Relaxed structures: Zn0.375Cd0.625Se/Zn0.375Cd0.1875Mg0.4375S0.375Se0.625 on InP(001)

Each layer is strained to the substrate's lattice, and an alloy is one quasirandom cell.

Bulk Zn0.375Cd0.1875Mg0.4375S0.375Se0.625, strained in its (001) plane (3 Cd, 7 Mg, 6 S, 10 Se and 6 Zn atoms), relaxed in r2SCAN+rVV10:
32
Lattice="8.3226 0 0 0 8.3226 0 0 0 11.1283" pbc="T T T"
Mg 4.104 4.165 0.691
Zn 0.067 8.243 0.739
Zn 4.112 8.293 0.681
Mg 0.058 4.267 0.753
Se 6.236 0.031 1.989
S 2.102 8.192 1.957
Se 6.222 4.131 2.126
S 2.104 4.309 2.092
Cd 2.065 2.043 3.319
Zn 6.25 2.032 3.403
Zn 2.136 6.303 3.385
Mg 6.181 6.297 3.484
S 4.077 6.363 4.741
Se 4.243 1.979 4.808
Se 0.079 6.288 4.785
Se 8.234 2.013 4.85
Zn 4.154 8.24 6.149
Cd 4.182 4.249 6.179
Zn 8.298 8.287 6.209
Mg -0.001 4.167 6.257
Se 2.088 8.256 7.502
Se 6.208 8.268 7.562
Se 2.061 4.259 7.728
Se 6.277 4.168 7.792
Cd 2.143 2.019 9.082
Mg 6.179 1.986 9.145
Mg 2.083 6.34 9.202
Mg 6.24 6.297 9.209
S 0.006 6.323 10.521
S 4.157 6.306 10.528
S 4.186 1.996 10.592
Se 8.31 2.02 10.593

A superlattice of the two layers (19 Cd, 10 Mg, 9 S, 39 Se and 19 Zn atoms), relaxed in r2SCAN:
96
Lattice="8.3226 0 0 0 8.3226 0 0 0 34.7427" pbc="T T T"
Cd 4.141 4.17 0.743
Zn 0.022 0.026 0.764
Cd 0.011 4.136 0.768
Cd 4.145 8.297 0.776
Se 6.361 0.085 2.229
Se 1.965 0.122 2.257
Se 2.084 4.045 2.383
Se 6.23 4.058 2.36
Zn 2.046 2.045 3.796
Zn 6.273 2.034 3.755
Cd 2.022 6.284 3.764
Cd 6.283 6.275 3.777
Se 4.165 1.946 5.096
Se 8.31 2.066 5.213
Se 4.149 6.335 5.294
Se 8.316 6.224 5.423
Zn 4.146 0.029 6.649
Zn 8.306 0.032 6.659
Cd 4.147 4.085 6.669
Zn 8.305 4.095 6.672
Se 2.065 0.011 8
Se 6.228 0.01 7.998
Se 1.945 4.149 8.136
Se 6.348 4.151 8.134
Cd 2.013 2.031 9.688
Cd 6.285 2.032 9.68
Cd 2.016 6.29 9.697
Cd 6.283 6.292 9.69
Se 4.153 2.085 11.199
Se 4.154 6.232 11.258
Se 8.307 1.956 11.361
Se 8.306 6.368 11.416
Cd 4.16 0.029 12.829
Cd 8.308 4.135 12.849
Zn 8.298 0.035 12.88
Cd 4.167 4.124 12.851
Se 1.974 0.111 14.314
Se 6.327 0.124 14.347
Se 6.237 4.043 14.485
Se 2.079 4.055 14.452
Zn 2.056 2.036 15.848
Cd 2.065 6.294 15.845
Zn 6.264 2.037 15.915
Cd 6.256 6.293 15.857
Se 4.128 2.004 17.232
Se 0.035 2.039 17.285
Se 4.159 6.299 17.43
Se 0.003 6.291 17.462
Zn 0.078 0.041 18.738
Zn 4.108 0.041 18.733
Mg 0.066 4.134 18.811
Mg 4.101 4.111 18.751
Se 6.251 0.097 20.022
S 2.092 8.255 20.006
Se 6.227 4.101 20.179
S 2.103 4.285 20.157
Cd 2.074 2.057 21.443
Zn 2.124 6.326 21.401
Zn 6.261 2.041 21.511
Mg 6.188 6.315 21.479
Se 0.068 6.312 22.819
S 4.086 6.379 22.757
Se 4.258 1.992 22.906
Se 8.239 2.032 22.956
Cd 4.182 4.287 24.239
Zn 4.168 8.233 24.203
Mg 8.31 4.212 24.311
Zn 8.304 8.288 24.285
Se 2.104 8.247 25.567
Se 6.213 8.271 25.633
Se 2.054 4.256 25.783
Se 6.277 4.181 25.855
Cd 2.149 2.015 27.149
Mg 6.176 1.997 27.202
Mg 2.098 6.329 27.258
Mg 6.247 6.303 27.268
S 0.017 6.322 28.57
S 4.168 6.307 28.584
S 4.198 2.001 28.671
Se 8.308 2.001 28.661
Mg 4.129 4.182 29.886
Mg 0.067 4.263 29.921
Zn 4.131 8.286 29.889
Zn 0.073 8.223 29.951
S 2.118 8.164 31.165
Se 6.243 8.312 31.219
Se 6.257 4.155 31.316
S 2.104 4.322 31.259
Cd 2.062 2.052 32.463
Zn 6.27 2.039 32.567
Zn 2.158 6.274 32.611
Mg 6.191 6.266 32.758
Se 4.247 2.058 33.926
Se 8.249 1.971 34.01
S 4.072 6.248 33.995
Se 0.109 6.353 34.059
